Relaxed structures from a DFT study of interstitial Cu at the perfect screw dislocation in Si (Fd-3m)

They can include metastable forms and reference structures, such as a clean host or a free molecule. Learned potentials proposed many of the starting structures, and made any amorphous part.

The defect in the dipole's cell (CuSi576, net moment 1 μB), relaxed in r2SCAN:
577
Lattice="20.3435 -18.8596 1.9249 19.8426 18.8596 -1.9245 0 0 15.3992" pbc="T T T"
Si 28.895 9.82 -0.967
Si 13.295 8.961 -0.655
Si 26.661 9.081 -0.749
Si 24.426 5.974 -0.584
Si 13.286 6.605 -0.61
Si 22.199 9.85 -0.55
Si 24.417 13.012 -0.579
Si 17.767 5.879 -0.466
Si 19.984 6.689 -0.47
Si 19.978 9.045 -0.495
Si 15.513 9.772 -0.533
Si 15.512 12.13 -0.486
Si 22.194 12.208 -0.486
Si 17.729 12.937 -0.428
Si 17.789 3.525 -0.344
Si 17.714 15.293 -0.294
Si 19.922 16.109 -0.284
Si 39.059 0.392 0.02
Si 19.852 18.461 -0.038
Si 5.598 0.444 0.082
Si 28.746 0.542 0.22
Si 13.501 -2.813 0.341
Si 5.489 2.788 0.361
Si 34.525 3.475 0.388
Si 26.541 -2.525 0.459
Si 32.304 2.656 0.504
Si 11.318 -3.701 0.632
Si 7.721 3.508 0.613
Si 11.309 -6.019 0.708
Si 7.717 5.881 0.715
Si 30.023 6.68 0.832
Si 30.028 9.037 0.91
Si 29.132 -8.982 1.004
Si 9.058 -6.682 1.036
Si 29.123 -6.584 1.011
Si 9.944 8.991 1.011
Si 27.771 6.019 1.145
Si 9.938 6.633 1.067
Si 27.757 3.703 1.203
Si 12.175 9.753 1.23
Si 25.55 9.854 1.227
Si 31.365 -5.895 1.267
Si 25.548 12.218 1.296
Si 31.286 -3.529 1.4
Si 6.765 -2.662 1.376
Si 12.207 2.672 1.351
Si 25.524 2.93 1.429
Si 14.415 5.841 1.356
Si 16.636 6.646 1.438
Si 23.321 6.725 1.373
Si 16.633 9.003 1.405
Si 23.319 9.078 1.359
Si 18.852 9.81 1.434
Si 14.397 12.914 1.432
Si 4.548 -3.485 1.501
Si 14.427 3.483 1.487
Si 21.103 5.917 1.461
Si 18.845 12.165 1.488
Si 21.062 12.972 1.466
Si 33.539 -2.794 1.606
Si 10.283 -0.55 1.596
Si 18.91 2.744 1.613
Si 21.119 3.562 1.574
Si 21.034 15.325 1.612
Si 25.402 0.619 1.666
Si 33.461 -0.446 1.841
Si 23.29 -0.336 1.828
Si 16.772 -0.428 1.932
Si 12.404 0.349 1.874
Si 2.199 0.42 1.909
Si 18.974 0.394 1.867
Si 35.693 0.365 1.928
Si 6.677 -0.338 2.028
Si 21.166 -3.531 2.138
Si 23.333 -2.695 2.113
Si 19.159 -16.115 2.183
Si 21.371 -15.298 2.204
Si 16.82 -2.78 2.159
Si 21.352 -12.942 2.333
Si 19.082 -6.698 2.325
Si 21.295 -5.881 2.334
Si 14.613 -3.587 2.274
Si 35.655 2.711 2.266
Si 4.362 3.574 2.287
Si 16.883 -12.216 2.369
Si 23.572 -12.138 2.413
Si 16.875 -9.859 2.417
Si 23.576 -9.778 2.444
Si 19.096 -9.053 2.375
Si 14.633 -5.941 2.408
Si 14.66 -13.021 2.457
Si 25.819 -6.611 2.547
Si 10.154 -2.774 2.502
Si 31.163 3.488 2.544
Si 12.419 -9.085 2.614
Si 25.8 -8.974 2.596
Si 12.419 -6.738 2.621
Si 28.828 0.556 2.737
Si 8.815 2.867 2.66
Si 31.159 5.853 2.683
Si 26.62 -2.503 2.898
Si 8.711 0.56 2.932
Si 28.897 9.832 2.891
Si 7.937 -5.864 3.029
Si 28.062 -5.915 3.014
Si 28.916 2.861 3.037
Si 11.068 5.838 3.065
Si 26.666 6.723 3.133
Si 26.667 9.079 3.131
Si 32.528 -6.755 3.173
Si 7.947 -3.496 3.151
Si 11.066 3.474 3.187
Si 13.291 6.627 3.245
Si 13.29 8.988 3.2
Si 24.434 5.964 3.3
Si 15.513 9.78 3.318
Si 22.194 9.845 3.304
Si 24.411 13.002 3.262
Si 26.699 -0.215 3.421
Si 24.442 3.617 3.399
Si 17.758 5.874 3.383
Si 19.977 6.685 3.381
Si 19.973 9.04 3.355
Si 15.511 12.137 3.366
Si 22.189 12.201 3.365
Si 17.727 12.945 3.425
Si 34.738 -3.588 3.486
Si 30.412 -2.803 3.497
Si 3.398 -2.715 3.484
Si 15.562 2.699 3.466
Si 22.237 2.791 3.517
Si 17.777 3.518 3.505
Si 36.945 -2.778 3.568
Si 17.704 15.301 3.563
Si 19.912 16.113 3.573
Si 3.241 -0.375 3.824
Si 20.088 -0.39 3.818
Si 36.878 -0.424 3.798
Si 15.6 0.357 3.811
Si 22.273 0.44 3.765
Si 39.085 0.391 3.842
Si 19.834 18.464 3.837
Si 28.303 -3.705 3.916
Si 13.377 -0.46 3.921
Si 5.406 0.437 3.9
Si 32.493 0.362 3.89
Si 24.647 -3.454 3.975
Si 22.496 -16.09 4.102
Si 18.032 -15.338 4.14
Si 17.932 -3.564 4.104
Si 20.133 -2.741 4.067
Si 17.972 -5.918 4.244
Si 13.487 -2.803 4.195
Si 30.372 -0.536 4.186
Si 5.473 2.795 4.213
Si 18.012 -12.98 4.274
Si 24.69 -12.933 4.339
Si 20.233 -12.17 4.266
Si 20.229 -9.81 4.302
Si 22.453 -8.998 4.347
Si 15.756 -6.723 4.322
Si 22.447 -6.633 4.287
Si 34.524 3.495 4.252
Si 13.545 -12.237 4.428
Si 15.76 -9.079 4.358
Si 24.672 -5.811 4.383
Si 11.257 -3.525 4.449
Si 32.302 2.689 4.389
Si 26.914 -12.162 4.52
Si 13.542 -9.884 4.493
Si 26.927 -9.81 4.54
Si 11.268 -5.899 4.546
Si 7.66 3.679 4.503
Si 7.677 5.996 4.587
Si 30.024 6.65 4.673
Si 30.023 9.014 4.754
Si 29.189 -9.177 4.856
Si 29.226 -6.863 4.864
Si 9.053 -6.665 4.896
Si 9.941 6.614 4.943
Si 9.967 8.955 4.912
Si 27.808 5.878 5.004
Si 31.449 -6.055 5.112
Si 27.823 3.499 5.081
Si 12.186 9.746 5.121
Si 25.534 9.876 5.076
Si 6.771 -2.695 5.197
Si 12.212 2.646 5.231
Si 14.412 5.83 5.207
Si 23.313 6.723 5.232
Si 23.313 9.078 5.215
Si 25.533 12.229 5.15
Si 31.617 -3.733 5.257
Si 4.551 -3.501 5.339
Si 25.596 2.756 5.275
Si 14.432 3.468 5.342
Si 21.096 5.917 5.312
Si 16.633 6.643 5.29
Si 16.631 9.002 5.255
Si 18.852 9.811 5.284
Si 18.848 12.168 5.338
Si 14.412 12.905 5.303
Si 21.066 12.978 5.317
Cu 26.533 -2.376 5.407
Si 21.113 3.562 5.425
Si 33.737 -2.807 5.471
Si 25.701 0.376 5.515
Si 8.688 0.53 5.452
Si 18.902 2.745 5.46
Si 21.041 15.334 5.461
Si 6.569 -0.372 5.734
Si 16.772 -0.431 5.736
Si 23.458 -0.365 5.675
Si 33.678 -0.444 5.719
Si 18.96 0.393 5.694
Si 2.197 0.42 5.809
Si 35.84 0.373 5.784
Si 12.296 0.321 5.867
Si 19.168 -16.118 6.026
Si 21.38 -15.309 6.048
Si 21.332 -3.521 5.983
Si 16.816 -2.781 6.006
Si 23.591 -2.704 5.963
Si 14.608 -3.592 6.123
Si 35.683 2.713 6.11
Si 4.359 3.576 6.143
Si 21.357 -12.952 6.179
Si 16.889 -12.205 6.222
Si 19.107 -9.041 6.226
Si 19.1 -6.685 6.177
Si 21.32 -5.873 6.185
Si 14.667 -13.008 6.319
Si 23.576 -12.151 6.259
Si 16.885 -9.848 6.268
Si 23.572 -9.794 6.287
Si 14.631 -5.946 6.25
Si 12.41 -9.089 6.436
Si 25.8 -9.018 6.429
Si 12.409 -6.731 6.423
Si 25.807 -6.653 6.365
Si 28.272 -3.752 6.415
Si 8.823 2.749 6.371
Si 31.127 3.476 6.428
Si 10.158 -2.884 6.495
Si 31.138 5.848 6.543
Si 28.078 -6.058 6.704
Si 30.381 -0.607 6.701
Si 28.893 9.812 6.732
Si 10.263 -0.58 6.775
Si 7.919 -5.86 6.888
Si 11.054 5.819 6.931
Si 26.659 6.717 6.929
Si 26.659 9.068 6.95
Si 7.913 -3.496 7.031
Si 28.915 2.737 7.036
Si 11.034 3.458 7.024
Si 32.542 -6.762 7.085
Si 30.395 -2.918 7.051
Si 24.448 5.905 7.12
Si 13.288 6.596 7.098
Si 13.301 8.95 7.059
Si 24.413 13.014 7.123
Si 24.466 3.538 7.213
Si 17.762 5.883 7.236
Si 19.98 6.691 7.233
Si 19.974 9.047 7.208
Si 15.516 9.768 7.176
Si 22.194 9.856 7.156
Si 15.519 12.125 7.228
Si 22.19 12.212 7.219
Si 3.415 -2.715 7.328
Si 15.576 2.708 7.324
Si 22.243 2.764 7.348
Si 17.733 12.937 7.281
Si 34.784 -3.602 7.393
Si 17.785 3.529 7.358
Si 17.726 15.292 7.433
Si 19.928 16.113 7.431
Si 36.97 -2.778 7.459
Si 20.08 -0.401 7.636
Si 26.684 -0.441 7.551
Si 32.409 0.318 7.593
Si 15.726 0.366 7.649
Si 22.287 0.411 7.565
Si 13.562 -0.45 7.738
Si 3.371 -0.372 7.683
Si 36.882 -0.427 7.7
Si 39.068 0.395 7.718
Si 19.854 18.464 7.666
Si 5.595 0.445 7.782
Si 17.963 -3.561 7.934
Si 20.186 -2.751 7.882
Si 22.49 -16.087 7.963
Si 18.049 -15.329 7.986
Si 24.677 -3.518 7.974
Si 13.491 -2.81 8.042
Si 28.771 0.511 7.956
Si 18.02 -12.976 8.121
Si 20.238 -12.172 8.111
Si 20.231 -9.817 8.15
Si 22.448 -6.658 8.134
Si 17.971 -5.916 8.089
Si 26.918 -2.753 8.082
Si 5.486 2.79 8.062
Si 34.529 3.474 8.09
Si 24.692 -12.928 8.199
Si 15.756 -9.078 8.207
Si 22.452 -9.014 8.195
Si 15.75 -6.721 8.171
Si 24.674 -5.867 8.238
Si 32.31 2.648 8.211
Si 13.528 -12.229 8.282
Si 13.528 -9.864 8.341
Si 11.311 -3.703 8.332
Si 7.718 3.51 8.316
Si 26.908 -12.133 8.417
Si 26.917 -9.783 8.416
Si 11.306 -6.021 8.409
Si 7.714 5.884 8.421
Si 30.017 6.666 8.531
Si 30.024 9.026 8.609
Si 29.168 -9.102 8.7
Si 29.189 -6.757 8.692
Si 9.055 -6.688 8.736
Si 27.766 5.993 8.841
Si 9.933 6.632 8.795
Si 9.939 8.991 8.753
Si 27.754 3.669 8.9
Si 12.173 9.747 8.941
Si 25.549 9.849 8.922
Si 31.392 -5.934 8.961
Si 23.323 9.062 9.05
Si 25.547 12.214 8.993
Si 31.415 -3.56 9.094
Si 6.76 -2.66 9.077
Si 12.203 2.675 9.062
Si 25.574 2.757 9.143
Si 14.414 5.841 9.065
Si 16.634 6.647 9.142
Si 23.328 6.702 9.056
Si 16.632 9.003 9.114
Si 18.85 9.812 9.138
Si 14.391 12.91 9.143
Si 4.543 -3.482 9.203
Si 14.424 3.484 9.191
Si 21.106 5.905 9.154
Si 18.844 12.167 9.197
Si 21.059 12.978 9.171
Si 33.628 -2.808 9.3
Si 10.28 -0.549 9.295
Si 18.912 2.738 9.304
Si 21.125 3.549 9.262
Si 21.035 15.33 9.325
Si 25.509 0.382 9.409
Si 33.488 -0.461 9.541
Si 23.332 -0.39 9.541
Si 16.773 -0.431 9.625
Si 2.2 0.424 9.612
Si 12.399 0.351 9.578
Si 18.978 0.387 9.554
Si 35.708 0.363 9.628
Si 6.674 -0.336 9.729
Si 21.296 -3.54 9.847
Si 16.824 -2.784 9.839
Si 19.163 -16.114 9.883
Si 21.373 -15.299 9.904
Si 23.517 -2.73 9.852
Si 21.352 -12.944 10.032
Si 19.094 -6.697 10.022
Si 21.314 -5.891 10.031
Si 14.614 -3.59 9.962
Si 35.66 2.708 9.967
Si 4.364 3.582 9.989
Si 16.886 -12.216 10.069
Si 23.57 -12.143 10.111
Si 16.88 -9.858 10.116
Si 23.571 -9.785 10.141
Si 19.102 -9.053 10.073
Si 14.632 -5.943 10.105
Si 14.662 -13.023 10.158
Si 25.803 -6.631 10.227
Si 10.147 -2.774 10.2
Si 31.153 3.478 10.248
Si 12.415 -9.091 10.313
Si 25.792 -8.984 10.293
Si 12.418 -6.742 10.319
Si 28.085 -3.542 10.317
Si 8.814 2.87 10.362
Si 31.153 5.845 10.383
Si 28.042 -5.895 10.51
Si 28.79 0.541 10.483
Si 8.709 0.563 10.631
Si 28.895 9.829 10.587
Si 7.935 -5.867 10.727
Si 28.902 2.852 10.746
Si 7.943 -3.497 10.849
Si 11.061 5.85 10.785
Si 26.664 6.715 10.823
Si 26.665 9.073 10.825
Si 32.523 -6.762 10.885
Si 11.061 3.482 10.9
Si 13.283 8.993 10.912
Si 30.264 -2.809 11.009
Si 24.44 5.932 10.974
Si 13.288 6.631 10.953
Si 15.508 9.783 11.026
Si 22.196 9.844 10.991
Si 24.414 13.001 10.959
Si 24.449 3.576 11.059
Si 17.76 5.87 11.08
Si 19.979 6.68 11.073
Si 19.977 9.036 11.051
Si 15.501 12.14 11.077
Si 22.192 12.2 11.059
Si 17.719 12.946 11.132
Si 34.722 -3.595 11.222
Si 3.399 -2.712 11.191
Si 15.562 2.696 11.163
Si 22.237 2.773 11.204
Si 17.777 3.514 11.197
Si 36.931 -2.782 11.293
Si 26.743 -0.364 11.326
Si 17.69 15.302 11.28
Si 19.903 16.115 11.283
Si 22.271 0.422 11.447
Si 3.242 -0.371 11.527
Si 20.083 -0.399 11.502
Si 36.877 -0.427 11.505
Si 15.597 0.354 11.503
Si 39.083 0.391 11.546
Si 19.832 18.465 11.542
Si 13.375 -0.464 11.617
Si 32.493 0.349 11.576
Si 5.407 0.443 11.602
Si 20.13 -2.752 11.72
Si 22.498 -16.086 11.804
Si 18.034 -15.34 11.84
Si 17.928 -3.571 11.775
Si 30.372 -0.563 11.837
Si 17.973 -5.924 11.937
Si 24.633 -3.489 11.865
Si 13.482 -2.807 11.883
Si 5.475 2.802 11.915
Si 18.01 -12.983 11.974
Si 24.691 -12.924 12.041
Si 20.231 -12.175 11.966
Si 20.224 -9.818 12.003
Si 22.447 -9.013 12.05
Si 15.755 -6.727 12.018
Si 22.44 -6.655 11.988
Si 34.519 3.488 11.95
Si 13.54 -12.242 12.127
Si 15.759 -9.083 12.055
Si 24.663 -5.846 12.094
Si 11.253 -3.526 12.143
Si 26.852 -2.67 12.066
Si 32.297 2.679 12.085
Si 26.914 -12.145 12.223
Si 13.54 -9.889 12.191
Si 26.915 -9.79 12.243
Si 11.266 -5.901 12.243
Si 7.661 3.689 12.203
Si 7.675 6.008 12.286
Si 30.022 6.655 12.372
Si 29.141 -9.041 12.538
Si 29.141 -6.679 12.519
Si 30.022 9.018 12.452
Si 9.052 -6.668 12.593
Si 9.921 6.683 12.638
Si 9.923 9.052 12.601
Si 27.805 5.891 12.703
Si 31.401 -6.026 12.792
Si 27.805 3.518 12.782
Si 12.162 9.779 12.816
Si 25.536 9.875 12.771
Si 25.536 12.228 12.847
Si 31.394 -3.709 12.902
Si 6.776 -2.694 12.896
Si 12.217 2.64 12.929
Si 14.416 5.828 12.906
Si 23.31 6.727 12.901
Si 23.314 9.079 12.898
Si 4.558 -3.501 13.039
Si 25.557 2.828 12.992
Si 14.435 3.465 13.04
Si 21.096 5.916 13.003
Si 16.637 6.64 12.988
Si 16.635 8.999 12.954
Si 18.856 9.808 12.981
Si 18.85 12.165 13.035
Si 14.378 12.92 13.001
Si 21.07 12.975 13.013
Si 33.583 -2.813 13.146
Si 21.108 3.562 13.108
Si 8.691 0.532 13.151
Si 25.628 0.495 13.221
Si 18.898 2.743 13.15
Si 21.048 15.332 13.158
Si 33.654 -0.451 13.418
Si 6.572 -0.37 13.433
Si 16.764 -0.434 13.426
Si 23.418 -0.355 13.378
Si 18.949 0.391 13.377
Si 2.197 0.422 13.512
Si 35.822 0.364 13.485
Si 12.299 0.317 13.567
Si 19.168 -16.119 13.728
Si 21.213 -3.533 13.678
Si 16.802 -2.784 13.679
Si 23.399 -2.706 13.664
Si 21.38 -15.308 13.75
Si 14.6 -3.596 13.808
Si 35.675 2.706 13.808
Si 4.361 3.582 13.845
Si 21.357 -12.951 13.881
Si 16.884 -12.21 13.922
Si 19.099 -9.049 13.927
Si 19.09 -6.695 13.878
Si 14.63 -5.949 13.946
Si 21.308 -5.884 13.885
Si 14.662 -13.014 14.018
Si 23.576 -12.147 13.963
Si 16.878 -9.854 13.968
Si 23.568 -9.79 13.994
Si 12.409 -9.088 14.134
Si 25.795 -9.005 14.141
Si 12.408 -6.731 14.12
Si 25.783 -6.642 14.076
Si 8.825 2.752 14.066
Si 31.123 3.486 14.121
Si 27.951 -3.465 14.24
Si 10.163 -2.883 14.194
Si 31.137 5.855 14.24
Si 27.991 -5.835 14.373
Si 30.351 -0.577 14.357
Si 10.266 -0.579 14.475
Si 7.921 -5.86 14.586
Si 11.052 5.831 14.604
Si 26.657 6.734 14.63
Si 7.918 -3.495 14.729
Si 30.211 -2.87 14.736
Si 28.906 2.768 14.731
Si 11.035 3.466 14.709
Si 32.499 -6.726 14.775
Si 24.417 3.635 14.898
Si 3.42 -2.716 15.026
Si 15.58 2.705 15.022
Si 22.22 2.792 15.047
Si 34.684 -3.586 15.075
Si 36.903 -2.778 15.153
Si 20.046 -0.39 15.331
Si 26.573 -0.244 15.263
Si 32.38 0.327 15.284
Si 15.73 0.363 15.348
Si 22.244 0.439 15.253
Si 13.568 -0.455 15.435
Si 3.374 -0.373 15.382
Si 36.867 -0.427 15.401
Si 17.901 -3.563 15.628
Si 24.444 -3.495 15.639
Si 20.093 -2.742 15.57
Si 22.492 -16.084 15.665
Si 18.042 -15.334 15.685
Si 18.016 -12.98 15.821
Si 20.234 -12.174 15.812
Si 22.438 -6.655 15.846
Si 17.96 -5.918 15.788
Si 24.695 -12.92 15.901
Si 20.224 -9.819 15.852
Si 15.752 -9.08 15.907
Si 22.445 -9.012 15.901
Si 15.743 -6.724 15.87
Si 24.658 -5.84 15.947
Si 13.527 -12.227 15.98
Si 13.525 -9.863 16.04
Si 26.912 -12.122 16.12
Si 26.917 -9.768 16.117
